Relaxed surfaces of CrTiSbO6 (P42nm)

Miller indices refer to the conventional cell with roughly a = 4.7 Å, c = 9.2 Å. A slab's termination, or an adsorbate's site, needn't be the most stable one. Unless it was free, the lattice is the bulk crystal's, which may come from another functional.

A (110) slab with O2H added as an adsorbate (12 Cr, 1 H, 74 O, 12 Sb and 12 Ti atoms, net moment 1 μB), relaxed in r2SCAN+U with the first 36 atoms held:
111
Lattice="6.5147 0 0 0 18.1654 0 0 0 23.7697" pbc="T T F"
O 3.254 3.007 6.132
O 3.252 6.061 6.13
O 3.255 9.05 6.103
O 3.253 12.09 6.132
O 3.253 15.143 6.13
O 3.252 18.132 6.103
Ti 3.253 7.49 7.124
Ti 3.252 16.572 7.124
O 1.215 4.521 7.221
O 5.289 4.522 7.226
O 1.213 7.537 7.206
O 5.293 7.535 7.209
O 1.216 13.605 7.222
O 5.29 13.604 7.224
O 1.212 16.618 7.204
O 5.292 16.619 7.21
O 1.197 1.546 7.264
Sb 3.25 1.5 7.299
O 5.306 1.543 7.272
Cr 3.252 4.525 7.317
O 1.199 10.626 7.268
Sb 3.254 10.582 7.299
O 5.308 10.628 7.269
Cr 3.253 13.607 7.317
Cr 6.51 9.072 7.43
Cr 6.51 18.155 7.43
Ti 6.506 2.963 7.524
Sb 6.512 6.036 7.455
Ti 6.512 12.046 7.523
Sb 6.509 15.119 7.455
O 3.248 0.052 8.645
O 3.253 9.134 8.645
O 3.252 3 8.688
O 3.25 6.104 8.666
O 3.251 12.082 8.688
O 3.252 15.187 8.666
O 0.012 0.039 9.367
O 0.008 3.018 9.359
O 0.003 6.084 9.378
O 6.51 9.062 9.354
O 0 12.107 9.361
O 0.007 15.149 9.372
Cr 3.273 0.032 10.599
O 4.569 1.569 10.635
Ti 3.27 3.036 10.602
O 1.978 4.544 10.628
O 4.538 4.556 10.604
Sb 3.251 6.07 10.625
Ti 6.51 7.54 10.627
Cr 3.253 9.116 10.629
O 1.94 10.642 10.646
O 4.568 10.642 10.645
Sb 6.512 10.568 10.636
Ti 3.254 12.135 10.619
O 4.532 13.624 10.635
Cr 6.511 13.661 10.636
Sb 3.257 15.184 10.631
O 1.943 16.674 10.623
O 4.577 16.664 10.581
Ti 6.513 16.693 10.605
Sb 0.012 1.538 10.745
O 1.968 1.566 10.667
Cr 6.513 4.538 10.659
O 1.942 7.584 10.663
O 4.563 7.583 10.661
O 1.977 13.629 10.65
O 6.507 6.077 11.901
O 6.513 9.069 11.922
O 6.51 12.113 11.914
O 6.496 15.174 11.884
O 6.473 18.104 11.916
O 6.499 3.083 11.952
O 3.327 3.097 12.569
O 3.247 6.047 12.631
O 3.257 12.088 12.588
O 3.284 15.2 12.612
O 3.348 18.14 12.564
O 3.253 9.112 12.651
O 1.29 1.533 13.568
Ti 0.001 12.078 13.742
Sb 3.295 1.5 13.774
Sb 6.506 6.038 13.813
Cr 6.514 9.089 13.834
Sb 6.503 15.16 13.801
Cr 0.04 0.045 13.888
O 5.288 1.555 13.862
Ti 0.096 2.913 14.044
O 1.205 10.638 14.005
Sb 3.256 10.618 13.966
O 5.307 10.638 14.006
O 1.212 13.628 14.033
Cr 3.254 13.629 13.954
O 5.293 13.622 14.045
O 1.237 16.628 14.041
O 5.291 4.549 14.133
O 1.248 4.584 14.108
Cr 3.288 4.584 14.052
O 1.219 7.544 14.076
Ti 3.254 7.553 14.101
O 5.288 7.552 14.054
Ti 3.264 16.593 14.131
O 5.303 16.652 14.145
O 3.152 3.066 14.992
O 3.122 0.086 15.11
O 3.296 6.034 15.113
O 3.246 15.174 15.134
O 3.255 9.046 15.151
O 3.251 12.106 15.151
O 0.338 2.218 15.812
H 1.397 0.626 15.948
O 0.42 0.777 15.854

A (110) slab (12 Cr, 72 O, 12 Sb and 12 Ti atoms), relaxed in r2SCAN+U with the first 36 atoms held:
108
Lattice="6.5147 0 0 0 18.1654 0 0 0 23.7697" pbc="T T F"
O 3.254 3.007 6.132
O 3.252 6.061 6.13
O 3.255 9.05 6.103
O 3.253 12.09 6.132
O 3.253 15.143 6.13
O 3.252 18.132 6.103
Ti 3.253 7.49 7.124
Ti 3.252 16.572 7.124
O 1.215 4.521 7.221
O 5.289 4.522 7.226
O 1.213 7.537 7.206
O 5.293 7.535 7.209
O 1.216 13.605 7.222
O 5.29 13.604 7.224
O 1.212 16.618 7.204
O 5.292 16.619 7.21
O 1.197 1.546 7.264
Sb 3.25 1.5 7.299
O 5.306 1.543 7.272
Cr 3.252 4.525 7.317
O 1.199 10.626 7.268
Sb 3.254 10.582 7.299
O 5.308 10.628 7.269
Cr 3.253 13.607 7.317
Cr 6.51 9.072 7.43
Cr 6.51 18.155 7.43
Ti 6.506 2.963 7.524
Sb 6.512 6.036 7.455
Ti 6.512 12.046 7.523
Sb 6.509 15.119 7.455
O 3.248 0.052 8.645
O 3.253 9.134 8.645
O 3.252 3 8.688
O 3.25 6.104 8.666
O 3.251 12.082 8.688
O 3.252 15.187 8.666
O 6.511 9.068 9.348
O 6.512 18.15 9.348
O 6.511 3.027 9.357
O 6.512 6.073 9.378
O 6.512 12.109 9.357
O 6.512 15.156 9.378
Cr 3.253 0.046 10.634
Sb 6.51 1.487 10.634
O 1.935 1.567 10.635
O 4.57 1.566 10.633
Ti 3.253 3.047 10.634
O 1.972 4.546 10.635
O 4.534 4.546 10.633
Cr 6.51 4.563 10.634
Sb 3.253 6.096 10.634
O 1.933 7.598 10.635
O 4.574 7.597 10.633
Ti 6.511 7.558 10.634
Cr 3.254 9.129 10.634
O 1.936 10.648 10.635
O 4.571 10.649 10.633
Sb 6.511 10.569 10.634
Ti 3.253 12.129 10.634
O 1.972 13.629 10.635
O 4.534 13.629 10.633
Cr 6.511 13.646 10.634
Sb 3.253 15.179 10.634
Ti 6.51 16.641 10.634
O 1.932 16.68 10.635
O 4.574 16.681 10.633
O 6.51 3.027 11.911
O 6.509 6.073 11.89
O 6.51 9.068 11.919
O 6.51 12.109 11.91
O 6.509 15.155 11.89
O 6.51 18.151 11.919
O 3.254 0.053 12.623
O 3.255 3 12.58
O 3.254 6.104 12.602
O 3.255 9.135 12.623
O 3.254 12.082 12.58
O 3.254 15.187 12.602
Ti 6.51 2.963 13.744
Ti 6.511 12.046 13.744
Sb 6.511 6.036 13.813
Cr 6.512 9.072 13.838
Sb 6.51 15.119 13.813
Cr 6.511 18.155 13.838
O 1.199 1.545 14
Sb 3.253 1.499 13.969
O 5.308 1.544 14
O 1.217 4.522 14.043
Cr 3.254 4.525 13.951
O 5.291 4.523 14.046
O 1.199 10.627 13.999
Sb 3.254 10.582 13.969
O 5.309 10.627 14
O 1.216 13.604 14.044
Cr 3.253 13.608 13.951
O 5.29 13.604 14.045
O 1.214 7.536 14.06
Ti 3.254 7.49 14.145
O 5.294 7.536 14.061
O 1.213 16.619 14.059
Ti 3.253 16.572 14.144
O 5.293 16.619 14.061
O 3.253 3.007 15.136
O 3.254 6.062 15.138
O 3.253 12.09 15.136
O 3.252 15.144 15.138
O 3.254 9.05 15.165
O 3.253 18.133 15.165
